Relaxed structures from a DFT study of a free-standing 0.6 nm diameter [100] nanowire of CoSi2 (Fm-3m); 12 atoms per repeat

They can include metastable forms, forms that only their symmetry keeps from distorting, and reference structures, such as a clean host or a free molecule. Many lattices were held, and may come from another functional.

A wire (4 Co and 8 Si atoms), relaxed in PBEsol:
12
Lattice="5.3132 0 0 0 16.3 0 0 -8.15 14.1162" pbc="T F F"
Si 1.185 4.218 4.907
Co 2.702 5.745 5.228
Si 3.598 3.769 5.382
Si 1.875 2.462 6.655
Co 0.019 3.526 6.711
Si 1.243 5.73 6.919
Si 4.13 5.727 6.926
Si 4.051 1.805 7.22
Co 2.679 5.691 8.618
Co 2.533 2.267 8.75
Si 4.011 3.925 8.66
Si 1.207 4.036 8.722

A wire (4 Co and 8 Si atoms), relaxed in PBEsol:
12
Lattice="5.3132 0 0 0 16.3 0 0 -8.15 14.1162" pbc="T F F"
Co 2.77 5.49 4.921
Si 4.26 3.892 5.202
Si 1.321 3.932 5.269
Si 1.351 6.158 6.472
Si 4.26 2.222 6.873
Si 1.321 2.287 6.912
Si 3.735 5.701 6.904
Co 0.194 4.413 7.396
Co 2.157 5.463 8.449
Co 2.769 1.937 8.471
Si 3.736 3.918 8.687
Si 1.35 3.486 9.14

A wire (4 Co and 8 Si atoms), relaxed in r2SCAN:
12
Lattice="5.3132 0 0 0 16.3 0 0 -8.15 14.1162" pbc="T F F"
Co 2.768 5.471 4.916
Si 4.266 3.888 5.207
Si 1.303 3.929 5.273
Si 1.376 6.155 6.477
Si 4.267 2.226 6.869
Si 1.304 2.291 6.91
Si 3.727 5.699 6.909
Co 0.189 4.418 7.401
Co 2.769 1.932 8.451
Co 2.151 5.477 8.463
Si 3.728 3.924 8.685
Si 1.376 3.491 9.137

A wire (4 Co and 8 Si atoms, net moment 1.9 μB), relaxed in r2SCAN:
12
Lattice="5.3132 0 0 0 16.3 0 0 -8.15 14.1162" pbc="T F F"
Co 2.783 5.485 4.922
Si 4.275 3.885 5.212
Si 1.308 3.925 5.272
Si 1.355 6.13 6.464
Si 4.275 2.23 6.866
Si 1.308 2.288 6.907
Si 3.73 5.693 6.921
Co 0.179 4.403 7.387
Co 2.782 1.94 8.463
Co 2.143 5.506 8.492
Si 3.731 3.935 8.68
Si 1.354 3.478 9.113
